Relaxed structures from a DFT study of Zr on Ti's site at the top of the slip by 1/2[1-10] on (110) in TiN (Fm-3m)

They can include metastable forms and reference structures, such as a clean host or a free molecule. Learned potentials proposed many of the starting structures, and made any amorphous part.

A guest at one site (N60Ti59Zr), relaxed in r2SCAN with the slip held:
120
Lattice="5.9855 -4.2324 0 5.9855 4.2324 0 0 -2.1162 22.8036" pbc="T T T"
Ti 4.489 -2.116 0.795
Ti 7.482 -2.116 0.794
N 1.496 0 0.793
N 4.489 0 0.793
N 7.482 0 0.794
N 10.475 0 0.793
Ti 4.489 2.116 0.795
Ti 7.482 2.116 0.794
Ti 5.986 -4.232 2.295
N 2.993 -2.116 2.287
N 5.985 -2.116 2.287
N 8.979 -2.116 2.287
Ti 2.992 0 2.295
Ti 5.985 0 2.295
Ti 8.979 0 2.295
N 5.985 2.116 2.287
Ti 4.489 -2.116 3.77
Ti 7.482 -2.115 3.766
N 1.496 0 3.777
N 4.49 0 3.776
N 7.482 0 3.776
N 10.473 0 3.776
Ti 4.489 2.116 3.77
Ti 7.482 2.115 3.766
Ti 5.983 -4.232 5.257
N 2.993 -2.116 5.27
N 5.985 -2.116 5.27
N 8.979 -2.116 5.27
Ti 2.996 0 5.257
Ti 5.987 0 5.262
Ti 8.976 0 5.262
N 5.985 2.116 5.27
N 1.496 0 6.75
Ti 4.489 -2.116 6.781
Ti 7.482 -2.121 6.764
N 4.49 0 6.754
N 7.482 0 6.76
N 10.474 0 6.754
Ti 4.489 2.116 6.781
Ti 7.482 2.121 6.764
Ti 5.979 -4.232 8.264
N 2.997 -2.12 8.277
N 5.981 -2.113 8.277
N 8.983 -2.113 8.277
Ti 3 0 8.264
Ti 5.977 0 8.26
Ti 8.987 0 8.26
N 5.981 2.113 8.277
Ti 7.482 -2.055 9.65
N 1.496 0 9.591
Ti 7.482 2.056 9.65
Ti 4.489 -2.116 9.697
N 4.485 0 9.716
N 7.482 0 9.694
N 10.479 0 9.716
Ti 4.489 2.116 9.697
Ti 4.464 -4.233 11.714
Zr 7.482 -4.233 11.658
N 4.489 -2.116 11.702
N 7.482 -2.059 11.681
N 10.475 -2.116 11.702
Ti 4.514 0 11.714
Ti 7.482 0 11.713
N 7.482 2.059 11.681
Ti 3.003 -2.142 13.149
Ti 5.976 -2.09 13.149
Ti 8.988 -2.09 13.149
N 5.994 0 13.135
N 8.969 0 13.135
Ti 5.976 2.09 13.149
N 5.951 -4.232 13.166
N 3.027 0 13.166
Ti 4.481 -4.233 14.634
N 1.496 -2.116 14.647
N 7.482 -2.116 14.647
Ti 4.497 0 14.634
Ti 7.482 -0.001 14.637
Ti 7.482 -4.232 14.664
N 4.489 -2.116 14.652
N 10.475 -2.116 14.652
N 5.983 -4.232 16.14
Ti 2.992 -2.113 16.144
Ti 5.987 -2.119 16.144
Ti 8.977 -2.119 16.144
N 2.995 0 16.14
N 5.989 0 16.143
N 8.974 0 16.143
Ti 5.987 2.119 16.144
Ti 4.491 -4.232 17.64
Ti 7.482 -4.233 17.647
N 1.496 -2.116 17.633
N 4.489 -2.116 17.634
N 7.482 -2.116 17.633
N 10.475 -2.116 17.634
Ti 4.487 0 17.64
Ti 7.482 0.001 17.647
N 5.985 -4.232 19.124
Ti 2.992 -2.117 19.116
Ti 5.987 -2.115 19.116
Ti 8.977 -2.115 19.116
N 2.994 0 19.124
N 5.984 0 19.124
N 8.98 0 19.124
Ti 5.987 2.115 19.116
Ti 4.488 -4.232 20.615
Ti 7.482 -4.232 20.614
N 1.496 -2.117 20.616
N 4.489 -2.116 20.616
N 7.482 -2.116 20.616
N 10.475 -2.116 20.616
Ti 4.49 0 20.615
Ti 7.482 0 20.616
N 5.985 -4.232 22.107
Ti 2.993 -2.116 22.106
Ti 5.986 -2.116 22.106
Ti 8.978 -2.116 22.106
N 2.993 0 22.107
N 5.985 0 22.107
N 8.979 0 22.107
Ti 5.986 2.116 22.106

A guest at one site (N60Ti59Zr), relaxed in r2SCAN with the slip held:
120
Lattice="5.9855 -4.2324 0 5.9855 4.2324 0 0 -2.1162 22.8036" pbc="T T T"
Ti 4.489 -2.116 0.799
Ti 7.482 -2.116 0.799
N 1.497 0 0.798
N 4.489 0 0.798
N 7.482 0 0.798
N 10.474 0 0.798
Ti 4.49 2.116 0.798
Ti 7.481 2.116 0.798
Ti 5.985 -4.232 2.3
N 2.993 -2.116 2.292
N 5.985 -2.116 2.292
N 8.978 -2.116 2.292
Ti 2.993 0 2.3
Ti 5.985 0 2.3
Ti 8.978 0 2.3
N 5.985 2.116 2.293
Ti 4.49 -2.116 3.775
Ti 7.481 -2.116 3.775
N 1.496 0 3.783
N 4.489 0 3.783
N 7.482 0 3.783
N 10.475 0 3.783
Ti 4.488 2.116 3.774
Ti 7.483 2.116 3.774
Ti 5.985 -4.233 5.269
N 2.992 -2.116 5.276
N 5.985 -2.116 5.278
N 8.979 -2.116 5.276
Ti 2.993 0 5.269
Ti 5.985 0 5.269
Ti 8.978 0 5.269
N 5.985 2.116 5.276
Ti 4.488 -2.116 6.777
Ti 7.483 -2.116 6.777
N 1.495 0 6.764
N 4.49 0 6.764
N 7.481 0 6.764
N 10.475 0 6.764
Ti 4.489 2.116 6.778
Ti 7.482 2.116 6.778
Ti 5.985 -4.232 8.275
N 2.992 -2.116 8.281
N 5.985 -2.116 8.282
N 8.979 -2.116 8.281
Ti 2.993 0 8.27
Ti 5.985 0 8.275
Ti 8.978 0 8.27
N 5.985 2.116 8.286
Ti 4.482 -2.116 9.677
Ti 7.489 -2.116 9.677
N 1.498 -0.003 9.696
N 4.488 0.002 9.696
N 7.483 0.002 9.696
N 10.473 -0.003 9.696
Ti 4.488 2.116 9.676
Ti 7.483 2.116 9.676
N 4.398 -2.116 11.64
N 7.573 -2.116 11.64
N 1.488 -2.116 11.682
N 10.483 -2.116 11.682
Ti 1.523 -0.035 11.687
Ti 4.463 0.035 11.687
Ti 7.508 0.035 11.687
Ti 10.448 -0.035 11.687
N 5.985 -4.288 13.093
Ti 2.967 -2.116 13.133
Zr 5.985 -2.116 13.088
Ti 9.004 -2.116 13.133
N 2.993 0 13.123
N 8.978 0 13.123
N 5.985 0.055 13.093
Ti 5.985 2.116 13.122
Ti 4.476 -4.249 14.634
Ti 7.495 -4.249 14.634
N 1.492 -2.116 14.643
N 10.479 -2.116 14.643
Ti 4.476 0.016 14.634
Ti 7.495 0.016 14.634
N 4.453 -2.116 14.675
N 7.518 -2.116 14.675
N 5.985 -4.234 16.133
Ti 2.988 -2.116 16.146
Ti 8.983 -2.116 16.146
N 2.993 0 16.139
N 5.985 0.001 16.133
N 8.978 0 16.139
Ti 5.985 2.116 16.142
Ti 5.985 -2.116 16.165
Ti 4.491 -4.232 17.642
Ti 7.48 -4.232 17.642
N 1.492 -2.116 17.637
N 4.487 -2.116 17.635
N 7.484 -2.116 17.635
N 10.479 -2.116 17.637
Ti 4.491 -0.001 17.641
Ti 7.48 -0.001 17.641
N 5.985 -4.233 19.124
Ti 2.994 -2.116 19.116
Ti 5.985 -2.116 19.12
Ti 8.977 -2.116 19.116
N 2.993 0 19.125
N 5.985 0 19.124
N 8.978 0 19.125
Ti 5.985 2.116 19.119
Ti 4.49 -4.233 20.618
Ti 7.481 -4.233 20.618
N 1.497 -2.116 20.619
N 4.489 -2.116 20.619
N 7.482 -2.116 20.619
N 10.474 -2.116 20.619
Ti 4.49 0.001 20.618
Ti 7.481 0.001 20.618
N 5.985 -4.232 22.11
Ti 2.992 -2.116 22.11
Ti 5.985 -2.117 22.11
Ti 8.979 -2.116 22.11
N 2.993 0 22.11
N 5.985 0 22.11
N 8.978 0 22.11
Ti 5.985 2.117 22.111

A guest at one site (N60Ti59Zr), relaxed in r2SCAN with the slip held:
120
Lattice="5.9855 -4.2324 0 5.9855 4.2324 0 0 -2.1162 22.8036" pbc="T T T"
Ti 4.488 -2.116 0.803
Ti 7.482 -2.116 0.802
N 1.496 0 0.802
N 4.489 0 0.802
N 7.482 0 0.802
N 10.475 0 0.802
Ti 4.49 2.116 0.803
Ti 7.482 2.116 0.803
Ti 5.986 -4.232 2.303
N 2.993 -2.116 2.296
N 5.985 -2.116 2.296
N 8.978 -2.116 2.296
Ti 2.993 0 2.303
Ti 5.986 0 2.304
Ti 8.978 0 2.304
N 5.985 2.116 2.296
Ti 4.489 -2.116 3.779
Ti 7.482 -2.116 3.778
N 1.496 0 3.786
N 4.489 0 3.786
N 7.482 0 3.786
N 10.475 0 3.786
Ti 4.489 2.116 3.779
Ti 7.482 2.116 3.778
Ti 5.986 -4.232 5.272
N 2.992 -2.116 5.28
N 5.986 -2.116 5.28
N 8.978 -2.116 5.28
Ti 2.993 0 5.272
Ti 5.986 0 5.272
Ti 8.978 0 5.272
N 5.986 2.116 5.28
Ti 4.489 -2.116 6.78
Ti 7.482 -2.116 6.782
N 1.496 0 6.766
N 4.489 0 6.767
N 7.482 0 6.767
N 10.475 0 6.767
Ti 4.489 2.116 6.78
Ti 7.482 2.117 6.782
Ti 5.985 -4.232 8.274
N 2.992 -2.117 8.287
N 5.986 -2.116 8.287
N 8.978 -2.116 8.287
Ti 2.993 0 8.274
Ti 5.986 0 8.274
Ti 8.978 0 8.274
N 5.986 2.116 8.287
Ti 4.489 -2.116 9.679
Ti 7.482 -2.11 9.684
N 1.496 0 9.695
N 4.489 0 9.69
N 7.482 0 9.701
N 10.475 0 9.69
Ti 4.489 2.116 9.679
Ti 7.482 2.111 9.684
Ti 4.473 -4.233 11.683
Ti 7.482 -4.233 11.67
N 1.496 -2.116 11.678
N 4.489 -2.116 11.67
N 7.482 -2.116 11.678
N 10.475 -2.116 11.67
Ti 4.505 0 11.683
Ti 7.482 0 11.697
N 5.945 -4.232 13.048
N 3.033 0 13.048
Ti 3.005 -2.134 13.092
Ti 5.973 -2.099 13.092
Ti 8.991 -2.099 13.092
N 5.99 0 13.096
N 8.974 0 13.096
Ti 5.973 2.099 13.092
Ti 4.462 -4.233 14.605
Zr 7.482 -4.232 14.629
N 1.496 -2.174 14.631
N 4.489 -2.116 14.628
N 7.482 -2.058 14.631
N 10.475 -2.116 14.628
Ti 4.516 0 14.605
Ti 7.482 0 14.612
N 5.989 0 16.131
N 8.975 0 16.131
N 5.941 -4.233 16.174
Ti 3.009 -2.143 16.153
Ti 5.969 -2.089 16.153
Ti 8.995 -2.089 16.153
N 3.038 0 16.174
Ti 5.969 2.089 16.153
Ti 4.489 -4.232 17.642
N 1.496 -2.116 17.632
N 4.489 -2.116 17.641
N 7.482 -2.117 17.632
N 10.474 -2.116 17.641
Ti 4.489 0 17.642
Ti 7.482 0 17.647
Ti 7.482 -4.233 17.674
N 5.983 -4.232 19.133
Ti 2.992 -2.116 19.12
Ti 5.986 -2.117 19.12
Ti 8.977 -2.117 19.12
N 2.996 0 19.133
N 5.99 0 19.132
N 8.974 0 19.132
Ti 5.986 2.117 19.12
Ti 4.49 -4.232 20.622
Ti 7.482 -4.232 20.626
N 1.496 -2.117 20.623
N 4.489 -2.116 20.624
N 7.482 -2.115 20.623
N 10.475 -2.116 20.624
Ti 4.488 0 20.622
Ti 7.482 0 20.628
N 5.984 -4.232 22.115
Ti 2.992 -2.117 22.115
Ti 5.986 -2.115 22.115
Ti 8.978 -2.115 22.115
N 2.994 0 22.115
N 5.984 0 22.115
N 8.979 0 22.115
Ti 5.986 2.115 22.115

A guest at one site (N60Ti59Zr), relaxed in r2SCAN with the slip held:
120
Lattice="5.9855 -4.2324 0 5.9855 4.2324 0 0 -2.1162 22.8036" pbc="T T T"
Ti 4.489 -2.116 0.814
Ti 7.482 -2.116 0.846
N 1.496 0 0.811
N 4.489 0 0.82
N 7.482 0 0.811
N 10.474 0 0.82
Ti 4.49 2.116 0.814
Ti 7.482 2.116 0.813
Ti 5.986 -4.232 2.317
N 2.988 -2.116 2.315
N 5.982 -2.116 2.314
N 8.981 -2.116 2.314
Ti 2.992 0.001 2.317
Ti 5.986 -0.001 2.317
Ti 8.978 -0.001 2.317
N 5.991 2.116 2.315
Ti 4.491 -2.116 3.793
Ti 7.482 -2.116 3.796
N 1.496 0 3.801
N 4.489 0 3.803
N 7.482 0 3.801
N 10.475 0 3.803
Ti 4.487 2.116 3.793
Ti 7.482 2.116 3.8
Ti 5.986 -4.234 5.288
N 2.994 -2.116 5.297
N 5.985 -2.116 5.297
N 8.979 -2.116 5.297
Ti 2.992 -0.001 5.288
Ti 5.986 0.001 5.288
Ti 8.977 0.001 5.288
N 5.984 2.116 5.297
Ti 4.488 -2.116 6.797
Ti 7.482 -2.116 6.796
N 1.496 0 6.783
N 4.489 0 6.782
N 7.482 0 6.782
N 10.475 0 6.782
Ti 4.49 2.116 6.797
Ti 7.482 2.116 6.797
Ti 5.985 -4.232 8.29
N 2.993 -2.116 8.303
N 5.986 -2.116 8.303
N 8.978 -2.116 8.303
Ti 2.993 0 8.29
Ti 5.986 0 8.29
Ti 8.978 0 8.29
N 5.985 2.116 8.303
Ti 4.489 -2.116 9.696
Ti 7.482 -2.116 9.696
N 1.496 0 9.712
N 4.489 0 9.712
N 7.482 0 9.711
N 10.474 0 9.712
Ti 4.489 2.116 9.696
Ti 7.482 2.117 9.695
Ti 4.489 -4.233 11.702
Ti 7.482 -4.233 11.702
N 1.496 -2.116 11.685
N 4.489 -2.116 11.686
N 7.482 -2.116 11.686
N 10.474 -2.116 11.686
Ti 4.49 0 11.702
Ti 7.482 0 11.701
N 5.985 -4.232 13.095
Ti 2.992 -2.117 13.107
Ti 5.986 -2.115 13.107
Ti 8.978 -2.115 13.107
N 2.993 0 13.095
N 5.985 0 13.095
N 8.979 0 13.095
Ti 5.986 2.115 13.107
Ti 4.49 -4.233 14.602
Ti 7.482 -4.233 14.597
N 1.496 -2.116 14.617
N 4.489 -2.116 14.614
N 7.482 -2.116 14.616
N 10.475 -2.116 14.614
Ti 4.489 0 14.602
Ti 7.482 0 14.596
N 5.983 -4.233 16.099
Ti 2.993 -2.115 16.113
Ti 5.985 -2.117 16.113
Ti 8.978 -2.117 16.113
N 2.995 0 16.099
N 5.991 0 16.099
N 8.973 0 16.099
Ti 5.985 2.117 16.113
Ti 4.486 -4.232 17.608
Ti 7.482 -4.232 17.578
N 1.496 -2.117 17.603
N 4.489 -2.116 17.594
N 7.482 -2.115 17.603
N 10.475 -2.116 17.594
Ti 4.492 0 17.608
Ti 7.482 0 17.609
N 5.943 -4.232 19.059
Ti 3.01 -2.139 19.079
Ti 5.968 -2.093 19.079
Ti 8.996 -2.093 19.079
N 3.035 0 19.059
N 5.989 0 19.099
N 8.974 0 19.099
Ti 5.968 2.093 19.079
Ti 4.458 -4.232 20.609
Zr 7.482 -4.232 20.611
N 1.496 -2.173 20.61
N 4.489 -2.116 20.61
N 7.482 -2.059 20.61
N 10.475 -2.116 20.61
Ti 4.521 0 20.609
Ti 7.482 0 20.608
Ti 3.01 -2.144 22.13
Ti 5.968 -2.089 22.13
Ti 8.996 -2.089 22.13
N 5.99 0 22.119
N 8.974 0 22.119
Ti 5.968 2.089 22.13
N 5.942 -4.232 22.158
N 3.036 0 22.158

A guest at one site (N60Ti59Zr), relaxed in r2SCAN with the slip held:
120
Lattice="5.9855 -4.2324 0 5.9855 4.2324 0 0 -2.1162 22.8036" pbc="T T T"
Ti 4.47 -2.142 0.822
Ti 7.501 -2.142 0.822
N 1.493 0 0.809
N 4.447 0 0.848
N 7.524 0 0.848
N 10.478 0 0.809
Ti 4.47 2.142 0.822
Ti 7.501 2.142 0.822
Ti 5.985 -4.233 2.316
N 2.993 -2.116 2.317
N 5.985 -2.116 2.308
N 8.978 -2.116 2.317
Ti 2.991 0 2.318
Ti 8.98 0 2.318
N 5.985 2.116 2.308
Ti 5.985 0 2.35
Ti 4.489 -2.115 3.795
Ti 7.481 -2.115 3.795
N 1.491 0 3.808
N 4.486 0 3.808
N 7.485 0 3.808
N 10.48 0 3.808
Ti 4.489 2.115 3.795
Ti 7.482 2.115 3.795
Ti 5.985 -4.232 5.296
N 2.993 -2.116 5.3
N 5.985 -2.117 5.298
N 8.978 -2.116 5.3
Ti 2.994 0 5.291
Ti 5.985 0 5.294
Ti 8.977 0 5.291
N 5.985 2.117 5.298
Ti 4.49 -2.117 6.801
Ti 7.481 -2.117 6.801
N 1.498 0 6.787
N 4.488 0 6.787
N 7.483 0 6.787
N 10.473 0 6.787
Ti 4.49 2.117 6.801
Ti 7.481 2.117 6.801
Ti 5.985 -4.232 8.294
N 2.993 -2.116 8.306
N 5.985 -2.116 8.306
N 8.978 -2.116 8.306
Ti 2.992 0 8.294
Ti 5.985 0 8.293
Ti 8.979 0 8.294
N 5.985 2.116 8.306
Ti 4.489 -2.116 9.7
Ti 7.482 -2.116 9.7
N 1.496 0 9.716
N 4.489 0 9.715
N 7.482 0 9.715
N 10.475 0 9.716
Ti 4.49 2.116 9.7
Ti 7.481 2.116 9.7
Ti 4.49 -4.232 11.706
Ti 7.481 -4.232 11.706
N 1.496 -2.116 11.69
N 4.489 -2.116 11.691
N 7.482 -2.116 11.691
N 10.475 -2.116 11.69
Ti 4.489 0 11.706
Ti 7.482 0 11.706
N 5.985 -4.232 13.1
Ti 2.992 -2.116 13.112
Ti 5.985 -2.116 13.113
Ti 8.979 -2.116 13.112
N 2.993 0 13.099
N 5.985 0 13.1
N 8.978 0 13.099
Ti 5.985 2.116 13.112
Ti 4.49 -4.233 14.605
Ti 7.481 -4.233 14.605
N 1.498 -2.116 14.619
N 4.488 -2.116 14.619
N 7.483 -2.116 14.619
N 10.473 -2.116 14.619
Ti 4.49 0 14.605
Ti 7.481 0 14.605
N 5.985 -4.234 16.107
Ti 2.994 -2.116 16.115
Ti 5.985 -2.116 16.112
Ti 8.977 -2.116 16.115
N 2.993 0 16.105
N 5.985 0.001 16.107
N 8.978 0 16.105
Ti 5.985 2.116 16.11
Ti 4.489 -4.231 17.611
Ti 7.482 -4.231 17.611
N 1.491 -2.116 17.598
N 4.486 -2.116 17.598
N 7.485 -2.116 17.598
N 10.48 -2.116 17.598
Ti 4.489 -0.001 17.611
Ti 7.481 -0.001 17.611
N 5.985 -4.233 19.098
Ti 2.991 -2.116 19.088
Ti 5.985 -2.116 19.056
Ti 8.98 -2.116 19.088
N 2.993 0 19.089
N 5.985 0 19.098
N 8.978 0 19.089
Ti 5.985 2.116 19.09
Ti 4.47 -4.258 20.584
Ti 7.501 -4.258 20.584
N 1.493 -2.116 20.596
N 4.447 -2.116 20.558
N 7.524 -2.116 20.558
N 10.478 -2.116 20.596
Ti 4.47 0.025 20.584
Ti 7.501 0.025 20.584
N 5.985 -4.289 22.105
Ti 2.961 -2.116 22.105
Zr 5.985 -2.116 22.105
Ti 9.01 -2.116 22.105
N 2.993 0 22.105
N 8.978 0 22.105
N 5.985 0.056 22.105
Ti 5.985 2.116 22.105
